Relaxed structures: P63mc AlN(0001)A on P-3m1 HfS2(0001)

4 cells of AlN(0001)A on 3 of HfS2(0001), with [2-1-10] along [1-100]; the film is strained by +1.4% and +1.4% in the plane and −0.8% along its normal. The learned potential PET-MAD placed the film on the substrate, for up to three pairs of terminations. DFT then relaxed up to 6 Å on each side of the interface, with the rest of the substrate held and the rest of the film rigid, and the same atoms of each slab alone.

The interface (36 Al, 12 Hf, 36 N and 24 S atoms), relaxed in r2SCAN+rVV10:
108
Lattice="0 6.287 0 -5.4447 -3.1435 0 0 0 56" pbc="T T F"
S -1.817 1.04 6.552
S -3.631 4.183 6.552
S -0.002 4.183 6.552
Hf -3.635 -0.014 7.987
Hf -1.82 3.13 7.987
Hf -0.005 6.273 7.987
S -3.633 2.088 9.422
S -0.003 2.088 9.422
S -1.818 5.232 9.422
S -3.63 -2.096 12.433
S -1.815 1.048 12.433
S 0 4.191 12.433
Hf -3.63 0 13.869
Hf 0 0 13.869
Hf -1.815 3.143 13.869
S -1.815 -1.048 15.305
S -3.63 2.096 15.305
S 0 2.096 15.305
S -3.63 -2.096 18.318
S -1.815 1.048 18.318
S 0 4.191 18.318
Hf -3.63 0 19.754
Hf 0 0 19.754
Hf -1.815 3.143 19.754
S -1.815 -1.048 21.19
S -3.63 2.096 21.19
S 0 2.096 21.19
S -3.645 -1.977 24.133
S -5.434 0.998 24.163
S -1.871 1.036 24.167
Hf -5.426 3.138 25.42
Hf -1.901 3.157 25.449
Hf -3.647 0.084 25.731
S -1.567 5.156 27.047
S -0.287 1.991 27.074
S -3.68 2.657 27.207
N -3.692 0.991 27.557
Al -3.737 0.507 29.334
Al -1.078 5.151 29.343
Al -0.955 2.017 29.351
Al -3.734 3.547 29.418
N -2.892 -1.118 29.895
N -0.12 0.407 29.899
N -0.121 3.618 29.904
N -2.756 2.027 29.963
Al -2.856 -1.119 31.818
Al -0.12 0.434 31.825
Al -2.809 2.018 31.844
Al -0.117 3.599 31.817
N -3.747 0.455 32.378
N -0.998 2.017 32.387
N -3.747 3.586 32.372
N -1.039 5.161 32.374
Al -3.744 0.446 34.287
Al -1.021 2.018 34.287
Al -3.744 3.59 34.287
Al -1.021 5.162 34.287
N -2.837 -1.125 34.852
N -0.114 0.447 34.852
N -2.837 2.018 34.852
N -0.114 3.59 34.852
Al -2.836 -1.126 36.754
Al -0.114 0.446 36.754
Al -2.836 2.018 36.754
Al -0.114 3.589 36.754
N -3.743 0.446 37.318
N -1.021 2.017 37.318
N -3.743 3.589 37.318
N -1.021 5.161 37.318
Al -3.744 0.446 39.219
Al -1.021 2.018 39.219
Al -3.744 3.59 39.219
Al -1.021 5.162 39.219
N -2.837 -1.125 39.784
N -0.114 0.447 39.784
N -2.837 2.018 39.784
N -0.114 3.59 39.784
Al -2.836 -1.126 41.686
Al -0.114 0.446 41.686
Al -2.836 2.018 41.686
Al -0.114 3.589 41.686
N -3.743 0.446 42.25
N -1.021 2.017 42.25
N -3.743 3.589 42.25
N -1.021 5.161 42.25
Al -3.744 0.446 44.152
Al -1.021 2.018 44.152
Al -3.744 3.59 44.152
Al -1.021 5.162 44.152
N -2.837 -1.125 44.717
N -0.114 0.447 44.717
N -2.837 2.018 44.717
N -0.114 3.59 44.717
Al -2.854 -1.154 46.616
Al -0.083 0.445 46.616
Al -2.854 2.045 46.616
Al -0.116 3.588 46.588
N -3.745 3.589 47.14
N -3.774 0.445 47.17
N -1.009 2.041 47.172
N -1.008 5.136 47.17
Al -3.483 0.442 49.021
Al -1.155 1.787 49.022
Al -1.152 5.385 49.021
Al -3.745 3.586 49.105
N -2.85 -1.153 49.53
N -0.09 0.443 49.53
N -2.852 2.036 49.533

The strained slab of P63mc AlN(0001)A alone (36 Al and 36 N atoms), relaxed in r2SCAN+rVV10:
72
Lattice="0 6.287 0 -5.4447 -3.1435 0 0 0 34.56" pbc="T T F"
N -1.926 0.469 6.574
Al -3.517 0.468 7.634
Al -1.13 1.847 7.635
Al -1.131 5.378 7.634
N -0.111 3.612 8.009
Al -3.741 3.612 8.324
N -2.85 -1.131 8.46
N -0.08 0.468 8.46
N -2.849 2.067 8.46
Al -0.111 3.612 10.083
Al -2.817 -1.075 10.324
Al -0.143 0.469 10.324
Al -2.817 2.012 10.324
N -3.769 0.469 10.834
N -1.005 2.064 10.834
N -3.741 3.612 10.834
N -1.005 5.16 10.834
Al -3.741 0.469 12.734
Al -1.018 2.041 12.734
Al -3.741 3.613 12.734
Al -1.018 5.184 12.734
N -2.833 -1.102 13.299
N -0.111 0.469 13.299
N -2.833 2.041 13.299
N -0.111 3.613 13.299
Al -2.833 -1.103 15.201
Al -0.111 0.469 15.201
Al -2.833 2.04 15.201
Al -0.111 3.612 15.201
N -3.74 0.468 15.765
N -1.018 2.04 15.765
N -3.74 3.612 15.765
N -1.018 5.184 15.765
Al -3.741 0.469 17.667
Al -1.018 2.041 17.667
Al -3.741 3.613 17.667
Al -1.018 5.184 17.667
N -2.833 -1.102 18.231
N -0.111 0.469 18.231
N -2.833 2.041 18.231
N -0.111 3.613 18.231
Al -2.833 -1.103 20.133
Al -0.111 0.469 20.133
Al -2.833 2.04 20.133
Al -0.111 3.612 20.133
N -3.74 0.468 20.698
N -1.018 2.04 20.698
N -3.74 3.612 20.698
N -1.018 5.184 20.698
Al -3.741 0.469 22.599
Al -1.018 2.041 22.599
Al -3.741 3.613 22.599
Al -1.018 5.184 22.599
N -2.833 -1.102 23.164
N -0.111 0.469 23.164
N -2.833 2.041 23.164
N -0.111 3.613 23.164
Al -0.113 3.611 25.036
Al -2.851 -1.132 25.063
Al -0.08 0.468 25.063
Al -2.851 2.067 25.063
N -3.771 0.468 25.617
N -1.006 2.064 25.619
N -3.741 3.611 25.587
N -1.005 5.158 25.618
Al -3.48 0.464 27.468
Al -1.152 1.809 27.469
Al -1.149 5.407 27.468
Al -3.742 3.609 27.552
N -2.847 -1.13 27.977
N -0.087 0.466 27.977
N -2.849 2.059 27.98

The interface (36 Al, 12 Hf, 36 N and 24 S atoms), relaxed in r2SCAN+rVV10:
108
Lattice="0 6.287 0 -5.4447 -3.1435 0 0 0 57.6" pbc="T T F"
S -1.817 1.04 6.789
S -3.631 4.183 6.789
S -0.002 4.183 6.789
Hf -3.635 -0.014 8.225
Hf -1.82 3.13 8.225
Hf -0.005 6.273 8.225
S -3.633 2.088 9.659
S -0.003 2.088 9.659
S -1.818 5.232 9.659
S -3.63 -2.096 12.671
S -1.815 1.048 12.671
S 0 4.191 12.671
Hf -3.63 0 14.106
Hf 0 0 14.106
Hf -1.815 3.143 14.106
S -1.815 -1.048 15.542
S -3.63 2.096 15.542
S 0 2.096 15.542
S -3.63 -2.096 18.556
S -1.815 1.048 18.556
S 0 4.191 18.556
Hf -3.63 0 19.992
Hf 0 0 19.992
Hf -1.815 3.143 19.992
S -1.815 -1.048 21.427
S -3.63 2.096 21.427
S 0 2.096 21.427
S -1.803 1.108 24.373
S -3.598 4.172 24.372
S -0.046 4.193 24.373
Hf -3.63 0.014 25.719
Hf -0.001 0.015 25.768
Hf -1.817 3.159 25.88
S -5.383 -1.046 27.274
S -1.835 -0.974 27.274
S -3.672 2.063 27.274
Al -4.627 -1.517 29.785
Al -1.808 -0.068 29.79
Al -4.476 1.648 29.789
N -3.636 0.021 30.139
N -0.931 1.464 30.18
N -3.741 3.245 30.179
N -0.794 4.785 30.181
Al -0.951 1.6 32.039
Al -3.612 3.194 32.038
Al -0.901 4.7 32.038
Al -3.637 0.021 32.114
N -4.56 -1.534 32.636
N -1.827 -0.002 32.635
N -4.521 1.599 32.635
N -1.822 3.164 32.656
Al -4.548 -1.55 34.534
Al -1.819 0.017 34.533
Al -4.541 1.597 34.533
Al -1.821 3.165 34.537
N -3.636 0.021 35.114
N -0.914 1.593 35.114
N -3.636 3.165 35.114
N -0.914 4.736 35.114
Al -3.636 0.02 37.016
Al -0.913 1.592 37.016
Al -3.636 3.164 37.016
Al -0.913 4.736 37.016
N -4.543 -1.552 37.58
N -1.821 0.02 37.58
N -4.543 1.592 37.58
N -1.821 3.164 37.58
Al -4.543 -1.551 39.481
Al -1.821 0.021 39.481
Al -4.543 1.593 39.481
Al -1.821 3.164 39.481
N -3.636 0.021 40.046
N -0.914 1.593 40.046
N -3.636 3.165 40.046
N -0.914 4.736 40.046
Al -3.636 0.02 41.948
Al -0.913 1.592 41.948
Al -3.636 3.164 41.948
Al -0.913 4.736 41.948
N -4.543 -1.552 42.512
N -1.821 0.02 42.512
N -4.543 1.592 42.512
N -1.821 3.164 42.512
Al -4.543 -1.551 44.414
Al -1.821 0.021 44.414
Al -4.543 1.593 44.414
Al -1.821 3.164 44.414
N -3.636 0.021 44.978
N -0.914 1.593 44.978
N -3.636 3.165 44.978
N -0.914 4.736 44.978
Al -3.638 0.02 46.86
Al -0.921 1.6 46.875
Al -3.627 3.164 46.873
Al -0.921 4.727 46.874
N -4.55 -1.561 47.39
N -1.812 0.02 47.392
N -4.551 1.602 47.39
N -1.823 3.163 47.598
Al -4.49 -1.462 49.255
Al -1.928 0.017 49.257
Al -4.492 1.497 49.254
Al -1.821 3.161 49.599
N -3.638 0.018 49.743
N -0.847 1.472 49.997
N -3.771 3.16 49.998
N -0.847 4.848 49.998
Al -0.005 0.017 50.827

The strained slab of P63mc AlN(0001)A alone (36 Al and 36 N atoms), relaxed in r2SCAN+rVV10:
72
Lattice="0 6.287 0 -5.4447 -3.1435 0 0 0 34.56" pbc="T T F"
Al -4.562 -1.584 6.846
Al -1.78 0.02 6.847
Al -4.565 1.628 6.847
N -3.635 0.022 7.04
N -0.883 1.542 7.063
N -3.695 3.165 7.063
N -0.885 4.786 7.063
Al -0.937 1.635 8.913
Al -3.587 3.165 8.913
Al -0.938 4.694 8.912
Al -3.635 0.022 9.03
N -4.541 -1.547 9.508
N -1.824 0.021 9.508
N -4.541 1.59 9.508
N -1.821 3.165 9.564
Al -4.545 -1.555 11.415
Al -1.815 0.021 11.415
Al -4.545 1.598 11.415
Al -1.82 3.165 11.431
N -3.635 0.022 11.992
N -0.913 1.593 11.992
N -3.635 3.165 11.992
N -0.913 4.737 11.992
Al -3.635 0.021 13.895
Al -0.912 1.593 13.895
Al -3.635 3.164 13.895
Al -0.912 4.736 13.895
N -4.542 -1.551 14.459
N -1.82 0.02 14.459
N -4.542 1.592 14.459
N -1.82 3.164 14.459
Al -4.542 -1.55 16.36
Al -1.82 0.021 16.36
Al -4.542 1.593 16.36
Al -1.82 3.165 16.36
N -3.635 0.022 16.925
N -0.913 1.593 16.925
N -3.635 3.165 16.925
N -0.913 4.737 16.925
Al -3.635 0.021 18.827
Al -0.912 1.593 18.827
Al -3.635 3.164 18.827
Al -0.912 4.736 18.827
N -4.542 -1.551 19.391
N -1.82 0.02 19.391
N -4.542 1.592 19.391
N -1.82 3.164 19.391
Al -4.542 -1.55 21.293
Al -1.82 0.021 21.293
Al -4.542 1.593 21.293
Al -1.82 3.165 21.293
N -3.635 0.022 21.857
N -0.913 1.593 21.857
N -3.635 3.165 21.857
N -0.913 4.737 21.857
Al -3.637 0.021 23.739
Al -0.919 1.601 23.754
Al -3.626 3.164 23.752
Al -0.92 4.727 23.753
N -4.549 -1.561 24.269
N -1.811 0.02 24.271
N -4.55 1.603 24.269
N -1.822 3.164 24.477
Al -4.489 -1.462 26.134
Al -1.927 0.017 26.136
Al -4.491 1.498 26.133
Al -1.82 3.162 26.478
N -3.637 0.018 26.622
N -0.845 1.472 26.876
N -3.77 3.16 26.877
N -0.846 4.848 26.877
Al -0.004 0.018 27.706
